Relaxed structures from a DFT study of a vacancy of Ga in InGaAs2 (P-4m2)

They can include metastable forms and reference structures, such as a clean host or a free molecule. Learned potentials proposed many of the starting structures, and made any amorphous part.

A periodic cell (As128Ga63In64, charge -1, net moment 2 μB), relaxed in HSE06:
255
Lattice="-16.6389 0 11.8529 16.6389 0 11.8529 0 16.6389 -11.8529" pbc="T T T"
In 0.005 16.618 -11.803
As 0.014 14.532 -10.228
Ga -2.08 14.569 -8.89
Ga 2.079 14.595 -8.784
As -2.067 16.635 -7.506
In 0 8.317 -5.919
In -4.158 12.479 -5.929
In 0.005 12.482 -5.921
In 4.153 12.482 -5.921
In -4.149 16.636 -5.928
In 8.306 16.636 -5.928
As 0.009 14.588 -4.365
As 4.149 14.588 -4.365
As 0.001 6.238 -4.319
As -4.161 10.4 -4.331
As -0.002 10.398 -4.327
As 4.159 10.398 -4.327
As -8.323 14.561 -4.324
As -4.16 14.558 -4.331
As 8.318 14.558 -4.332
Ga -2.078 6.241 -2.95
Ga -6.241 10.4 -2.963
Ga -2.08 10.4 -2.961
Ga 2.079 10.397 -2.957
Ga 6.237 10.4 -2.961
Ga -10.403 14.558 -2.951
Ga -6.237 14.558 -2.962
Ga -2.062 14.569 -2.985
Ga 2.079 14.559 -2.986
Ga 6.22 14.57 -2.985
Ga 10.394 14.558 -2.962
Ga 2.079 6.237 -2.941
As -2.081 8.324 -1.588
As 2.079 8.322 -1.583
As -6.239 12.478 -1.592
As -2.075 12.489 -1.605
As 2.079 12.485 -1.601
As 6.232 12.489 -1.605
In -4.167 4.162 0.007
In -4.163 8.319 0.004
In -0.003 8.319 0.014
In 4.16 8.319 0.014
In 8.32 8.319 0.004
In -12.479 12.479 0.013
In -8.319 12.479 0.004
In -4.152 12.483 -0.004
In 0.001 12.485 -0.003
In 4.156 12.485 -0.003
In 8.309 12.483 -0.004
In 12.476 12.479 0.004
In -8.314 16.637 0.006
In 12.472 16.636 0.006
In 0.006 4.18 0.051
In 4.152 4.18 0.051
In -12.487 16.618 0.05
As -4.192 2.08 1.596
As -0.086 2.079 1.605
As 4.243 2.079 1.605
As -8.33 6.235 1.592
As -4.167 6.242 1.6
As 8.325 6.242 1.6
As 0.014 6.265 1.626
As 4.143 6.266 1.626
As -12.481 10.388 1.596
As -8.324 10.395 1.596
As -4.158 10.403 1.596
As -0.001 10.411 1.597
As 4.158 10.411 1.597
As 8.316 10.403 1.596
As 12.481 10.395 1.596
As -12.496 14.532 1.626
As -8.315 14.557 1.6
As -4.153 14.564 1.592
As 0.002 14.568 1.591
As 4.155 14.568 1.591
As 8.31 14.564 1.592
As 12.472 14.556 1.6
Ga -2.124 2.079 2.989
Ga -6.249 6.236 2.962
Ga -2.08 6.229 2.963
Ga 6.237 6.229 2.963
Ga -10.404 10.4 2.969
Ga -6.241 10.4 2.962
Ga -2.078 10.399 2.968
Ga 2.079 10.414 2.969
Ga 6.235 10.399 2.968
Ga 10.398 10.399 2.962
Ga 14.561 10.4 2.968
Ga -10.402 14.569 2.963
Ga -6.233 14.563 2.962
Ga -2.075 14.563 2.963
Ga 2.078 14.569 2.964
Ga 6.232 14.563 2.963
Ga 10.39 14.562 2.962
Ga 2.078 6.203 3.07
As 2.079 0.175 4.083
As 2.079 3.983 4.083
As -6.243 4.159 4.337
As -2.067 4.163 4.347
As 6.225 4.164 4.347
As -10.403 8.315 4.335
As -6.243 8.318 4.332
As -2.078 8.318 4.332
As 2.079 8.349 4.337
As 6.236 8.318 4.332
As 10.4 8.318 4.332
As -14.56 12.45 4.337
As -10.404 12.481 4.333
As -6.239 12.481 4.332
As -2.079 12.484 4.334
As 2.079 12.495 4.335
As 6.236 12.483 4.334
As 10.396 12.481 4.332
As 14.561 12.48 4.333
As -10.414 16.635 4.347
In 0.131 0.002 5.82
In 4.027 0.002 5.82
In 0.131 4.158 5.82
In 4.026 4.158 5.82
In -8.323 0.001 5.933
In -12.482 4.157 5.939
In -8.323 4.158 5.933
In -4.149 4.163 5.924
In 8.306 4.163 5.924
In 12.48 4.158 5.933
In -12.482 8.317 5.934
In -8.323 8.318 5.929
In -4.158 8.32 5.924
In 0.005 8.317 5.932
In 4.153 8.317 5.932
In 8.315 8.32 5.924
In 12.48 8.318 5.93
In -8.324 12.479 5.924
In -4.159 12.481 5.929
In 0 12.482 5.933
In 4.157 12.482 5.933
In 8.316 12.481 5.929
As -12.485 2.08 7.54
As -8.325 2.08 7.533
As -4.157 2.08 7.516
As 0.018 2.08 7.453
As 4.14 2.08 7.453
As 8.315 2.08 7.516
As 12.482 2.08 7.533
As -12.483 6.238 7.534
As -8.323 6.238 7.529
As -4.16 6.241 7.521
As 0.009 6.211 7.488
As 4.149 6.211 7.488
As 8.318 6.241 7.521
As 12.48 6.238 7.529
As -8.321 10.4 7.522
As -4.161 10.399 7.522
As -0.002 10.401 7.525
As 4.159 10.401 7.525
As 8.318 10.399 7.522
As -4.159 14.561 7.529
As 0.002 14.561 7.533
As 4.156 14.561 7.533
Ga -2.046 2.08 8.845
Ga 2.079 2.08 8.84
Ga 6.204 2.08 8.845
Ga -14.56 2.08 8.923
Ga -10.406 2.08 8.909
Ga -6.233 2.08 8.888
Ga 10.391 2.08 8.889
Ga 14.563 2.08 8.91
Ga -10.403 6.24 8.902
Ga -6.237 6.241 8.891
Ga -2.062 6.229 8.867
Ga 2.079 6.239 8.867
Ga 6.22 6.229 8.868
Ga 10.394 6.241 8.891
Ga -6.241 10.4 8.89
Ga -2.08 10.399 8.892
Ga 2.079 10.401 8.895
Ga 6.237 10.399 8.892
Ga -2.078 14.558 8.902
Ga 2.079 14.562 8.911
As -2.07 0.009 10.238
As 2.079 0.005 10.235
As 6.228 0.009 10.238
As -2.07 4.151 10.238
As 2.079 4.154 10.235
As 6.228 4.151 10.238
As -2.075 8.31 10.247
As 6.232 8.31 10.248
As -10.405 0 10.278
As -6.236 0 10.258
As 10.394 0 10.259
As -14.56 4.162 10.29
As -10.405 4.16 10.278
As -6.236 4.16 10.258
As 10.394 4.16 10.259
As 14.563 4.16 10.279
As -10.401 8.324 10.264
As -6.238 8.321 10.26
As 2.079 8.314 10.252
As 10.396 8.321 10.261
As -6.243 12.478 10.261
As -2.081 12.475 10.264
As 2.079 12.476 10.269
As 6.238 12.475 10.264
As 2.079 16.636 10.29
In -4.145 0.003 11.842
In 0.008 0.003 11.837
In 4.15 0.003 11.837
In 8.303 0.003 11.842
In -4.145 4.157 11.842
In 0.008 4.157 11.837
In 4.15 4.157 11.837
In 8.303 4.157 11.842
In -4.152 8.316 11.848
In 0.001 8.314 11.849
In 4.156 8.314 11.849
In 8.309 8.316 11.849
In -8.314 4.162 11.859
In -0.003 12.479 11.866
As -8.29 2.08 13.449
As -4.144 2.08 13.444
As 0.004 2.08 13.441
As 4.153 2.08 13.441
As 8.302 2.08 13.444
As -4.152 6.235 13.444
As 0.002 6.231 13.444
As 4.155 6.231 13.444
As -0.001 10.388 13.449
Ga -10.357 2.08 14.842
Ga -6.218 2.08 14.821
Ga -2.069 2.08 14.817
Ga 2.079 2.08 14.816
Ga 6.226 2.08 14.817
Ga 10.375 2.08 14.822
Ga -6.233 6.236 14.815
Ga -2.075 6.236 14.816
Ga 2.079 6.23 14.817
Ga 6.231 6.236 14.817
Ga 2.078 10.385 14.822
As -6.239 0.001 16.19
As -2.077 0.002 16.19
As 2.078 0.006 16.191
As 6.234 0.002 16.19
As 10.396 0 16.19
As -6.239 4.16 16.19
As -2.076 4.158 16.19
As 2.079 4.154 16.191
As 6.234 4.158 16.19
As -2.078 8.315 16.187
As 2.078 8.304 16.189
In -4.159 0.002 17.786
In 0.001 0.003 17.792
In 4.156 0.003 17.791
In 0.001 4.157 17.792
As 0.004 2.08 19.393
As -2.076 0 22.131

A periodic cell (As128Ga63In64, charge -2, net moment 1 μB), relaxed in HSE06:
255
Lattice="-16.6389 0 11.8529 16.6389 0 11.8529 0 16.6389 -11.8529" pbc="T T T"
As -0.006 14.572 -10.281
Ga -2.063 14.566 -8.888
As 2.079 16.555 -7.533
In 0.002 8.305 -5.911
In -4.159 12.478 -5.927
In 0 12.48 -5.929
In 4.159 12.48 -5.929
As 0.002 14.577 -4.354
As 4.156 14.577 -4.354
As 0.008 6.229 -4.308
As -4.159 10.396 -4.33
As 0.001 10.398 -4.329
As 4.157 10.398 -4.329
As -8.321 14.56 -4.329
As -4.16 14.561 -4.337
As 8.319 14.561 -4.337
Ga -6.241 10.398 -2.962
Ga -2.079 10.391 -2.958
Ga 2.079 10.386 -2.953
Ga 6.237 10.391 -2.958
Ga -10.401 14.572 -2.953
Ga -6.237 14.56 -2.965
Ga -2.075 14.564 -2.974
Ga 2.079 14.567 -2.98
Ga 6.233 14.564 -2.974
Ga 10.395 14.56 -2.965
Ga -2.072 6.218 -2.936
Ga 2.079 6.201 -2.91
As -2.073 8.315 -1.586
As 2.079 8.311 -1.579
As -6.239 12.479 -1.594
As -2.076 12.482 -1.601
As 2.079 12.483 -1.604
As 6.234 12.482 -1.601
In -8.322 8.319 0
In -4.158 8.312 0.004
In 0.002 8.281 0.026
In 4.156 8.281 0.026
In 8.316 8.312 0.004
In -12.477 12.49 0.004
In -8.32 12.485 0.005
In -4.157 12.479 0
In 0.002 12.473 0
In 4.156 12.473 0
In 8.315 12.479 0
In 12.479 12.485 0.005
In -0.022 0.126 0.08
In 0.005 4.029 0.128
In 4.154 4.029 0.128
As -4.186 2.082 1.594
As -8.324 6.237 1.594
As -4.157 6.235 1.597
As 0.02 6.215 1.617
As 4.138 6.215 1.617
As 8.315 6.235 1.597
As -12.48 10.396 1.593
As -8.322 10.398 1.598
As -4.157 10.399 1.597
As 0.002 10.394 1.593
As 4.156 10.394 1.593
As 8.315 10.399 1.597
As 12.48 10.398 1.598
As -12.475 14.572 1.572
As -8.324 14.565 1.596
As -4.156 14.563 1.592
As 0.002 14.562 1.591
As 4.157 14.562 1.591
As 8.315 14.563 1.592
As 12.483 14.565 1.596
As 0.171 2.043 1.815
As 3.987 2.043 1.815
Ga -2.032 2.091 2.858
Ga -14.56 14.523 2.932
Ga -6.237 6.234 2.958
Ga -2.062 6.218 2.965
Ga 6.22 6.218 2.965
Ga -10.404 10.394 2.968
Ga -6.24 10.398 2.965
Ga -2.074 10.396 2.969
Ga 2.079 10.409 2.973
Ga 6.232 10.396 2.969
Ga 10.398 10.398 2.965
Ga 14.563 10.394 2.968
Ga -10.417 14.566 2.965
Ga -6.243 14.565 2.958
Ga -2.077 14.563 2.964
Ga 2.079 14.57 2.967
Ga 6.235 14.563 2.964
Ga 10.401 14.565 2.958
Ga 2.079 6.181 3.073
As 2.079 3.991 4.15
As -2.1 0.02 4.301
As -2.064 4.144 4.322
As 6.222 4.144 4.322
As -6.24 4.159 4.333
As -10.404 8.311 4.338
As -6.242 8.316 4.333
As -2.075 8.316 4.329
As 2.079 8.342 4.333
As 6.233 8.316 4.329
As 10.4 8.316 4.333
As -14.56 12.454 4.33
As -10.4 12.476 4.33
As -6.239 12.481 4.33
As -2.076 12.483 4.334
As 2.079 12.495 4.334
As 6.234 12.483 4.334
As 10.398 12.481 4.33
As 14.558 12.476 4.33
In 0.116 4.207 5.822
In 4.042 4.207 5.822
In -8.322 0.003 5.93
In -4.153 0.002 5.912
In -0.016 0.036 5.884
In 4.174 0.036 5.884
In -12.481 4.152 5.945
In -8.317 4.159 5.928
In -4.131 4.161 5.904
In 8.29 4.161 5.904
In 12.475 4.159 5.928
In -12.482 8.305 5.942
In -8.321 8.31 5.933
In -4.152 8.317 5.921
In 0.007 8.323 5.931
In 4.151 8.323 5.931
In 8.31 8.317 5.921
In 12.479 8.31 5.933
In -8.322 12.478 5.926
In -4.159 12.482 5.927
In 0.002 12.492 5.937
In 4.156 12.492 5.937
In 8.318 12.482 5.927
As -12.485 2.081 7.546
As -8.321 2.082 7.526
As -4.156 2.083 7.51
As 0.005 2.124 7.472
As 4.154 2.124 7.472
As 8.314 2.083 7.51
As 12.479 2.082 7.526
As -12.489 6.23 7.545
As -8.328 6.233 7.534
As -4.159 6.236 7.515
As -0.003 6.233 7.51
As 4.162 6.233 7.51
As 8.317 6.236 7.515
As 12.487 6.233 7.534
As -8.321 10.396 7.523
As -4.162 10.398 7.519
As -0.002 10.406 7.525
As 4.16 10.407 7.525
As 8.32 10.398 7.519
As -4.16 14.56 7.524
As 0.005 14.567 7.538
As 4.153 14.567 7.538
Ga 2.079 2.079 8.843
Ga -14.56 2.078 8.946
Ga -10.396 2.083 8.912
Ga -6.23 2.081 8.882
Ga -2.058 2.088 8.856
Ga 6.217 2.088 8.856
Ga 10.389 2.081 8.882
Ga 14.554 2.083 8.912
Ga -10.409 6.218 8.917
Ga -6.235 6.237 8.885
Ga -2.072 6.243 8.877
Ga 2.079 6.249 8.869
Ga 6.23 6.243 8.877
Ga 10.393 6.237 8.885
Ga -6.24 10.398 8.891
Ga -2.081 10.405 8.892
Ga 2.079 10.411 8.895
Ga 6.24 10.405 8.892
Ga -2.08 14.572 8.9
Ga 2.079 14.596 8.931
As -2.074 0.009 10.242
As 2.079 0.008 10.241
As 6.232 0.009 10.242
As -2.078 4.16 10.247
As 2.079 4.158 10.235
As 6.236 4.16 10.247
As -10.413 0 10.27
As -6.237 0 10.255
As 10.395 0 10.255
As -14.56 4.138 10.334
As -10.434 4.149 10.297
As 14.593 4.149 10.297
As -6.238 4.16 10.255
As 10.397 4.16 10.255
As -10.408 8.315 10.267
As -6.242 8.318 10.259
As -2.082 8.321 10.256
As 2.079 8.323 10.256
As 6.24 8.321 10.256
As 10.4 8.318 10.259
As -6.241 12.479 10.259
As -2.084 12.481 10.259
As 2.079 12.486 10.264
As 6.242 12.481 10.259
In -8.323 0.011 11.848
In -4.152 0.003 11.843
In 0.003 0 11.841
In 4.155 0 11.841
In 8.311 0.003 11.843
In 12.481 0.011 11.848
In -8.324 4.154 11.848
In -4.154 4.159 11.845
In 0.006 4.158 11.837
In 4.152 4.158 11.837
In 8.313 4.159 11.845
In 12.482 4.154 11.848
In 0 8.319 11.85
In 4.158 8.319 11.85
In -12.459 0.126 11.933
In -4.159 8.319 11.853
In -0.004 12.49 11.857
As -8.295 2.082 13.447
As -4.145 2.08 13.445
As 0.005 2.08 13.441
As 4.153 2.08 13.441
As 8.303 2.08 13.445
As -4.157 6.237 13.447
As 0.001 6.234 13.444
As 4.157 6.234 13.444
As -0.001 10.396 13.446
Ga -10.449 2.091 14.711
Ga -6.229 2.083 14.808
Ga -2.07 2.08 14.815
Ga 2.079 2.081 14.817
Ga 6.229 2.08 14.815
Ga 10.387 2.083 14.808
Ga -6.244 6.234 14.811
Ga -2.077 6.233 14.817
Ga 2.079 6.228 14.817
Ga 6.235 6.233 14.817
Ga 2.079 10.379 14.816
As -10.381 0.02 16.154
As -6.233 0.003 16.184
As -2.073 0.002 16.189
As 2.079 0.007 16.193
As 6.231 0.002 16.189
As 10.391 0.003 16.184
As -6.241 4.159 16.186
As -2.075 4.157 16.191
As 2.079 4.155 16.194
As 6.233 4.157 16.191
As -2.076 8.311 16.191
As 2.079 8.304 16.192
In -8.328 0.002 17.765
In -4.158 0.003 17.783
In 0.001 0.009 17.797
In 4.157 0.009 17.797
In 0 4.152 17.798
As 0.004 2.081 19.399
As -2.068 0 22.123
As 2.079 0.011 22.174

A periodic cell (As128Ga63In64, charge -3), relaxed in HSE06:
255
Lattice="-16.6389 0 11.8529 16.6389 0 11.8529 0 16.6389 -11.8529" pbc="T T T"
As 0.02 14.582 -10.246
Ga -2.055 14.585 -8.89
Ga 2.079 14.621 -8.784
In 0.122 16.622 -6.026
In 4.036 16.622 -6.026
In 0.002 8.308 -5.913
In -4.15 12.482 -5.931
In 0.01 12.483 -5.92
In 4.148 12.483 -5.92
As 0.005 6.232 -4.313
As -4.16 10.4 -4.332
As -0.001 10.395 -4.326
As 4.159 10.395 -4.326
As -8.319 14.561 -4.329
As -4.155 14.565 -4.338
As 0 14.578 -4.348
As 4.158 14.578 -4.348
As 8.313 14.564 -4.338
Ga -6.24 10.4 -2.963
Ga -2.078 10.39 -2.957
Ga 2.079 10.382 -2.951
Ga 6.236 10.39 -2.957
Ga -6.23 14.562 -2.969
Ga -2.065 14.558 -2.977
Ga 2.079 14.552 -2.983
Ga 6.223 14.558 -2.977
Ga 10.388 14.562 -2.969
Ga -2.082 6.224 -2.949
Ga 2.079 6.199 -2.915
Ga -10.399 14.575 -2.95
As -2.076 8.314 -1.588
As 2.079 8.308 -1.581
As -6.241 12.481 -1.594
As -2.08 12.478 -1.597
As 2.079 12.475 -1.597
As 6.238 12.478 -1.597
In -8.324 8.322 0
In -4.158 8.31 0.005
In 0.001 8.283 0.025
In 4.157 8.283 0.026
In 8.316 8.31 0.005
In -12.482 12.516 0.025
In -8.323 12.49 0.005
In -4.157 12.478 0
In 0.001 12.473 0.001
In 4.157 12.473 0.001
In 8.315 12.478 0
In 12.481 12.49 0.005
In -0.018 0.123 0.1
In -0.018 4.037 0.1
In 4.176 4.037 0.1
As -4.182 2.08 1.596
As -8.324 6.236 1.592
As -4.155 6.233 1.597
As 0.02 6.217 1.607
As 4.139 6.217 1.607
As 8.313 6.233 1.597
As -12.482 10.403 1.595
As -8.323 10.401 1.597
As -4.157 10.398 1.597
As 0.001 10.396 1.595
As 4.157 10.396 1.595
As 8.316 10.398 1.597
As 12.481 10.401 1.597
As -12.5 14.582 1.607
As -8.326 14.567 1.597
As -4.157 14.563 1.592
As 0.002 14.564 1.59
As 4.157 14.564 1.59
As 8.315 14.563 1.592
As 12.484 14.567 1.597
As 0.168 2.08 1.786
As 3.991 2.08 1.785
Ga -2.019 2.08 2.858
Ga -6.235 6.232 2.956
Ga -2.055 6.214 2.963
Ga 6.213 6.214 2.963
Ga -14.56 10.39 2.975
Ga -10.408 10.405 2.971
Ga -6.24 10.4 2.963
Ga -2.073 10.395 2.971
Ga 2.079 10.409 2.975
Ga 6.231 10.395 2.971
Ga 10.398 10.4 2.963
Ga 14.566 10.405 2.971
Ga -10.426 14.585 2.963
Ga -6.245 14.567 2.956
Ga -2.077 14.563 2.963
Ga 2.079 14.57 2.967
Ga 6.235 14.563 2.963
Ga 10.404 14.567 2.956
Ga 2.079 6.178 3.068
As 2.079 0.168 4.141
As 2.079 3.991 4.141
As -2.058 0.021 4.32
As -2.058 4.14 4.32
As 6.216 4.14 4.32
As -6.237 4.158 4.332
As -10.404 8.316 4.335
As -6.239 8.317 4.329
As -2.073 8.314 4.33
As 2.079 8.341 4.331
As 6.231 8.314 4.33
As 10.397 8.317 4.329
As -14.56 12.457 4.331
As -10.408 12.485 4.33
As -6.242 12.483 4.329
As -2.077 12.483 4.335
As 2.079 12.496 4.336
As 6.235 12.483 4.335
As 10.4 12.483 4.329
As 14.566 12.485 4.33
In 0.122 4.177 5.827
In 4.036 4.177 5.827
In -8.313 0.002 5.926
In -4.124 0.003 5.901
In 8.282 0.002 5.901
In -12.48 4.152 5.945
In -8.314 4.158 5.926
In -4.124 4.158 5.901
In 8.282 4.158 5.901
In 12.472 4.158 5.926
In -12.483 8.308 5.94
In -8.319 8.316 5.927
In -4.15 8.317 5.922
In 0.01 8.316 5.932
In 4.148 8.316 5.932
In 8.308 8.317 5.922
In 12.477 8.316 5.927
In -8.331 12.482 5.922
In -4.162 12.483 5.927
In 0.002 12.491 5.94
In 4.156 12.491 5.94
In 8.32 12.483 5.927
As -12.484 2.08 7.546
As -8.316 2.08 7.524
As -4.149 2.08 7.508
As 0.012 2.08 7.453
As 4.146 2.08 7.453
As 8.307 2.08 7.508
As 12.474 2.08 7.524
As -12.486 6.232 7.54
As -8.319 6.239 7.524
As -4.155 6.235 7.515
As 0 6.221 7.505
As 4.158 6.221 7.505
As 8.313 6.235 7.515
As 12.477 6.239 7.524
As -8.321 10.4 7.521
As -4.16 10.4 7.521
As -0.001 10.403 7.526
As 4.159 10.403 7.526
As 8.318 10.4 7.521
As -4.162 14.561 7.524
As 0.005 14.567 7.54
As 4.153 14.567 7.54
Ga -2.04 2.08 8.842
Ga 2.079 2.08 8.828
Ga 6.198 2.08 8.842
Ga -10.393 2.08 8.91
Ga -6.223 2.08 8.878
Ga 10.381 2.08 8.878
Ga 14.551 2.08 8.91
Ga -10.399 6.225 8.903
Ga -6.23 6.238 8.884
Ga -2.065 6.241 8.876
Ga 2.079 6.247 8.87
Ga 6.223 6.241 8.876
Ga 10.388 6.237 8.884
Ga -6.24 10.4 8.89
Ga -2.078 10.41 8.896
Ga 2.079 10.417 8.902
Ga 6.236 10.41 8.896
Ga -2.082 14.575 8.903
Ga 2.079 14.6 8.938
Ga -14.56 2.08 8.952
As -2.073 0.006 10.24
As 2.079 0.005 10.234
As 6.231 0.006 10.24
As -2.073 4.154 10.24
As 2.079 4.155 10.234
As 6.231 4.154 10.24
As -10.419 0.001 10.274
As -6.236 0.001 10.253
As 10.394 0.001 10.253
As -14.56 4.147 10.327
As -10.419 4.159 10.274
As -6.236 4.16 10.253
As 10.394 4.16 10.253
As 14.577 4.159 10.275
As -10.405 8.314 10.265
As -6.241 8.319 10.259
As -2.08 8.321 10.256
As 2.079 8.324 10.256
As 6.238 8.321 10.256
As 10.398 8.319 10.259
As -6.24 12.481 10.259
As -2.076 12.485 10.265
As 2.079 12.491 10.272
As 6.234 12.485 10.265
In -8.324 0.011 11.847
In -4.149 0.003 11.84
In 0.007 0 11.835
In 4.151 0 11.835
In 8.307 0.003 11.84
In 12.482 0.011 11.847
In -8.324 4.15 11.847
In 12.482 4.15 11.847
In -4.149 4.157 11.84
In 0.007 4.16 11.835
In 4.151 4.16 11.835
In 8.307 4.157 11.84
In -4.157 8.322 11.853
In 0.001 8.326 11.854
In 4.157 8.326 11.854
In 0.001 12.516 11.878
In -12.462 0.123 11.953
As -8.298 2.08 13.449
As -4.144 2.08 13.444
As 0.006 2.08 13.439
As 4.153 2.08 13.439
As 8.302 2.08 13.444
As -4.157 6.236 13.445
As 0.001 6.235 13.443
As 4.157 6.235 13.443
As 0.001 10.403 13.448
Ga -10.461 2.08 14.711
Ga -6.231 2.08 14.805
Ga -2.07 2.08 14.813
Ga 2.079 2.08 14.816
Ga 6.228 2.08 14.813
Ga 10.389 2.08 14.804
Ga -6.246 6.232 14.809
Ga -2.077 6.236 14.816
Ga 2.079 6.229 14.82
Ga 6.235 6.236 14.816
As -10.423 0.021 16.173
As -6.244 0.003 16.185
As -2.076 0.003 16.19
As 2.079 0.007 16.193
As 6.234 0.003 16.19
As 10.402 0.003 16.185
As -6.244 4.158 16.185
As -2.076 4.158 16.19
As 2.079 4.154 16.193
As 6.234 4.158 16.19
As -2.077 8.316 16.188
As 2.079 8.303 16.189
In -4.167 0.002 17.779
In -0.001 0.008 17.798
In 4.159 0.008 17.798
In -0.001 4.152 17.798
As 0.004 2.08 19.399
As -2.062 0.001 22.127
As 2.079 0.013 22.18
